Relaxed structures: Pmmn TaNi3(100) on I41/amd TbPO4(110)

4 cells of TaNi3(100) on 3 of TbPO4(110), with [010] along [1-10]; the film is strained by +0.8% and −3.5% in the plane and +0.9% along its normal. The learned potential PET-MAD placed the film on the substrate, for up to three pairs of terminations. DFT then relaxed up to 6 Å on each side of the interface, with the rest of the substrate held and the rest of the film rigid, and the same atoms of each slab alone.

The interface (72 Ni, 96 O, 24 P, 24 Ta and 24 Tb atoms), relaxed in r2SCAN+rVV10:
240
Lattice="-8.2698 5.132 0 -0.6423 -10.264 0 0 0 44.8" pbc="T T F"
O -1.855 -9.006 6.846
O -1.959 -6.4 6.835
O -4.398 -3.874 6.846
O -4.501 -1.268 6.835
O -6.94 1.258 6.846
O -7.044 3.864 6.835
P -1.913 -7.7 7.638
P -4.455 -2.568 7.638
P -6.998 2.564 7.638
Tb -6.052 -5.133 7.841
Tb -0.325 -5.133 7.841
Tb -2.867 -0.001 7.841
O -3.192 -7.977 8.529
O -0.643 -7.417 8.54
O -5.734 -2.845 8.529
O -3.186 -2.285 8.54
O -8.277 2.287 8.529
O -5.729 2.847 8.54
O -4.432 -5.478 9.347
O -7.671 -4.783 9.342
O -1.944 -4.783 9.342
O -6.974 -0.346 9.347
O -1.247 -0.346 9.347
O -4.487 0.349 9.342
P -3.186 -5.131 10.187
Tb -7.32 -2.566 10.158
Tb -1.592 -2.566 10.158
P -5.729 0.001 10.187
P -0.001 0.001 10.187
Tb -4.135 2.566 10.158
O -0.848 -8.999 11.036
O -2.977 -6.398 11.032
O -3.391 -3.867 11.036
O -5.52 -1.266 11.032
O -5.933 1.265 11.036
O -8.062 3.867 11.032
O -5.838 -6.396 11.743
O -6.259 -3.869 11.743
O -0.531 -3.869 11.743
O -8.38 -1.264 11.743
O -2.653 -1.264 11.743
O -3.074 1.263 11.743
Tb -1.913 -7.698 12.599
P -6.048 -5.132 12.599
P -0.321 -5.132 12.599
Tb -4.456 -2.566 12.599
P -2.864 0 12.599
Tb -6.998 2.566 12.599
O -7.276 -5.495 13.451
O -1.549 -5.495 13.451
O -4.821 -4.769 13.451
O -4.091 -0.363 13.451
O -7.363 0.363 13.451
O -1.636 0.363 13.451
O -3.55 -7.335 14.18
O -8.547 -2.929 14.18
O -2.82 -2.929 14.18
O -6.092 -2.203 14.18
O -0.365 -2.203 14.18
O -5.363 2.203 14.18
Tb -3.185 -5.132 15.032
P -7.32 -2.566 15.032
P -1.592 -2.566 15.032
Tb -5.727 0 15.032
Tb 0 0 15.032
P -4.135 2.566 15.032
O -4.997 -6.437 15.884
O -7.1 -3.827 15.884
O -1.372 -3.827 15.884
O -7.54 -1.305 15.884
O -1.812 -1.305 15.884
O -3.915 1.305 15.884
O -1.694 -8.959 16.613
O -2.134 -6.437 16.613
O -4.236 -3.827 16.613
O -4.676 -1.305 16.613
O -6.779 1.305 16.613
O -7.219 3.827 16.613
P -1.913 -7.698 17.465
Tb -6.048 -5.132 17.465
Tb -0.321 -5.132 17.465
P -4.456 -2.566 17.465
Tb -2.864 0 17.465
P -6.998 2.566 17.465
O -3.141 -8.061 18.317
O -0.686 -7.335 18.317
O -5.684 -2.929 18.317
O -3.228 -2.203 18.317
O -8.226 2.203 18.317
O -5.771 2.929 18.317
O -4.412 -5.495 19.047
O -7.684 -4.769 19.047
O -1.957 -4.769 19.047
O -6.955 -0.363 19.047
O -1.228 -0.363 19.047
O -4.5 0.363 19.047
P -3.185 -5.132 19.898
Tb -7.32 -2.566 19.898
Tb -1.592 -2.566 19.898
P -5.727 0 19.898
P 0 0 19.898
Tb -4.135 2.566 19.898
O -3.409 -3.866 20.746
O -5.953 1.265 20.743
O -8.046 3.865 20.741
O -0.865 -9.002 20.753
O -2.961 -6.394 20.752
O -5.502 -1.262 20.751
O -5.801 -6.38 21.489
O -6.277 -3.866 21.502
O -0.581 -3.878 21.502
O -8.373 -1.258 21.522
O -2.607 -1.258 21.509
O -3.099 1.264 21.512
Tb -1.919 -7.685 22.349
Tb -4.439 -2.568 22.33
Tb -7.01 2.565 22.298
P -6.038 -5.128 22.356
P -0.344 -5.127 22.379
P -2.848 0.003 22.366
O -7.266 -5.532 23.198
O -4.825 -4.735 23.224
O -4.064 -0.402 23.218
O -7.388 0.407 23.22
O -1.624 0.404 23.212
O -1.556 -5.509 23.252
O -6.097 -2.072 23.837
O -5.354 2.122 23.791
O -3.576 -7.209 23.926
O -8.527 -3.011 23.897
O -0.365 -2.176 23.871
O -2.821 -3.02 23.952
P -7.283 -2.563 24.7
P -1.58 -2.544 24.738
P -4.186 2.568 24.687
Tb -8.873 -5.154 24.79
Tb -5.726 0.035 24.769
Tb -3.23 -5.128 24.9
O -5.26 -6.45 25.507
O -6.857 -3.813 25.481
O -1.896 -1.247 25.487
O -3.833 1.31 25.486
O -1.264 -3.788 25.64
O -7.631 -1.325 25.558
Ta -6.402 -5.817 27.364
Ni -2.131 -3.38 27.533
Ni -6.326 -3.283 27.476
Ni -8.362 -1.954 27.489
Ni -6.167 -0.726 27.531
Ni -1.807 -0.736 27.476
Ni -3.95 0.624 27.461
Ta -8.206 0.714 27.454
Ni -6.02 1.807 27.498
Ta -2.27 -8.375 27.628
Ni -4.347 -7.086 27.63
Ni -2.231 -5.849 27.602
Ni -8.576 -4.645 27.595
Ni -4.204 -4.518 27.605
Ta -4.068 -1.934 27.624
Ni -7.946 3.226 27.563
Ni -5.241 3.112 29.533
Ni -1.505 -7.089 29.613
Ni -5.681 -4.552 29.557
Ni -1.378 -4.588 29.593
Ta -7.788 -3.335 29.624
Ni -3.459 -3.311 29.641
Ni -5.55 -2.058 29.582
Ta -1.251 -2.07 29.621
Ni -7.617 -0.729 29.57
Ni -3.248 -0.664 29.57
Ta -5.396 0.496 29.59
Ni -1.088 0.513 29.627
Ni -3.159 1.807 29.618
Ni -7.407 1.871 29.599
Ni -7.263 4.384 29.63
Ta -3.656 -5.913 29.681
Ta -2.279 -8.323 31.74
Ni -4.433 -7.177 31.737
Ta -6.41 -5.758 31.71
Ni -2.124 -5.779 31.73
Ni -8.561 -4.607 31.728
Ni -4.211 -4.49 31.733
Ni -2.031 -3.319 31.739
Ni -6.27 -3.228 31.716
Ni -8.335 -1.937 31.726
Ta -4.023 -1.896 31.731
Ni -6.171 -0.759 31.709
Ni -1.817 -0.661 31.73
Ni -3.884 0.623 31.719
Ta -8.149 0.659 31.724
Ni -5.948 1.909 31.702
Ni -8.014 3.189 31.724
Ni -1.493 -7.064 33.842
Ta -3.639 -5.909 33.838
Ni -1.394 -4.594 33.847
Ni -5.628 -4.498 33.842
Ta -7.773 -3.343 33.838
Ni -3.46 -3.313 33.846
Ta -1.25 -2.06 33.838
Ni -5.529 -2.028 33.847
Ni -7.595 -0.747 33.846
Ni -3.239 -0.649 33.842
Ta -5.385 0.506 33.838
Ni -1.072 0.536 33.846
Ni -3.14 1.821 33.847
Ni -7.374 1.917 33.842
Ni -5.207 3.102 33.846
Ni -7.275 4.387 33.847
Ta -2.283 -8.333 35.962
Ni -4.412 -7.15 35.957
Ta -6.418 -5.767 35.962
Ni -2.146 -5.799 35.951
Ni -8.546 -4.584 35.957
Ni -4.203 -4.525 35.95
Ni -2.023 -3.301 35.957
Ni -6.281 -3.233 35.951
Ni -8.338 -1.959 35.95
Ta -4.029 -1.918 35.962
Ni -6.158 -0.735 35.957
Ni -1.815 -0.676 35.95
Ta -8.164 0.648 35.962
Ni -3.892 0.616 35.951
Ni -5.95 1.89 35.95
Ni -8.027 3.182 35.951
Ni -1.519 -7.107 38.038
Ta -3.635 -5.904 37.992
Ni -1.356 -4.6 38.025
Ni -5.654 -4.541 38.038
Ta -7.769 -3.338 37.992
Ni -3.485 -3.282 38.024
Ta -1.246 -2.055 37.992
Ni -5.49 -2.034 38.025
Ni -7.62 -0.716 38.024
Ni -3.265 -0.692 38.038
Ta -5.381 0.511 37.992
Ni -1.096 0.567 38.024
Ni -3.102 1.815 38.025
Ni -7.4 1.874 38.038
Ni -5.231 3.133 38.024
Ni -7.237 4.381 38.025

The strained slab of Pmmn TaNi3(100) alone (72 Ni and 24 Ta atoms), relaxed in r2SCAN+rVV10:
96
Lattice="-8.2698 5.132 0 -0.6423 -10.264 0 0 0 24" pbc="T T F"
Ni -4.417 -7.089 6.718
Ni -8.552 -4.523 6.718
Ni -2.029 -3.24 6.718
Ni -6.164 -0.674 6.718
Ta -2.303 -8.299 6.792
Ni -2.208 -5.753 6.759
Ta -6.438 -5.732 6.791
Ni -4.198 -4.52 6.756
Ni -6.343 -3.187 6.759
Ni -8.333 -1.954 6.756
Ta -4.049 -1.883 6.791
Ni -1.809 -0.671 6.756
Ta -8.184 0.682 6.792
Ni -3.954 0.663 6.759
Ni -5.944 1.895 6.756
Ni -8.089 3.228 6.759
Ni -1.519 -7.039 8.824
Ta -3.66 -5.872 8.821
Ni -5.654 -4.473 8.824
Ni -1.399 -4.549 8.829
Ta -7.795 -3.306 8.821
Ni -3.475 -3.261 8.826
Ni -5.534 -1.983 8.828
Ta -1.271 -2.023 8.821
Ni -7.61 -0.695 8.825
Ni -3.266 -0.624 8.824
Ta -5.406 0.543 8.821
Ni -1.086 0.588 8.826
Ni -7.401 1.942 8.824
Ni -3.145 1.866 8.828
Ni -5.221 3.154 8.826
Ni -7.28 4.432 8.828
Ta -2.292 -8.287 10.943
Ni -4.441 -7.137 10.939
Ta -6.427 -5.721 10.943
Ni -2.147 -5.75 10.939
Ni -8.576 -4.571 10.939
Ni -4.217 -4.467 10.938
Ni -2.053 -3.288 10.939
Ni -6.282 -3.184 10.939
Ni -8.352 -1.901 10.938
Ta -4.038 -1.872 10.943
Ni -6.188 -0.722 10.939
Ni -1.829 -0.618 10.938
Ta -8.173 0.694 10.943
Ni -3.893 0.665 10.938
Ni -5.963 1.948 10.938
Ni -8.028 3.231 10.939
Ni -1.512 -7.027 13.056
Ta -3.658 -5.872 13.052
Ni -1.413 -4.557 13.061
Ni -5.647 -4.461 13.056
Ta -7.793 -3.306 13.052
Ni -3.48 -3.276 13.059
Ni -5.548 -1.991 13.061
Ta -1.269 -2.023 13.052
Ni -7.614 -0.71 13.059
Ni -3.259 -0.612 13.056
Ta -5.404 0.543 13.052
Ni -1.091 0.573 13.059
Ni -3.16 1.858 13.061
Ni -7.393 1.954 13.056
Ni -5.226 3.139 13.059
Ni -7.295 4.424 13.061
Ta -2.302 -8.296 15.175
Ni -4.431 -7.113 15.17
Ni -2.165 -5.762 15.165
Ta -6.437 -5.73 15.175
Ni -8.566 -4.547 15.17
Ni -4.223 -4.489 15.164
Ni -2.042 -3.264 15.17
Ni -6.3 -3.196 15.165
Ni -8.357 -1.923 15.164
Ta -4.048 -1.881 15.175
Ni -6.177 -0.698 15.17
Ni -1.834 -0.64 15.164
Ta -8.183 0.685 15.175
Ni -3.912 0.653 15.165
Ni -5.969 1.926 15.164
Ni -8.046 3.219 15.165
Ta -3.654 -5.867 17.206
Ni -1.375 -4.564 17.239
Ta -7.789 -3.301 17.206
Ni -3.504 -3.245 17.238
Ni -5.51 -1.998 17.239
Ta -1.265 -2.018 17.206
Ni -7.639 -0.679 17.238
Ta -5.4 0.548 17.206
Ni -1.115 0.604 17.238
Ni -3.121 1.851 17.239
Ni -5.25 3.17 17.238
Ni -7.256 4.417 17.239
Ni -1.538 -7.07 17.252
Ni -5.673 -4.504 17.252
Ni -3.284 -0.655 17.252
Ni -7.419 1.911 17.252
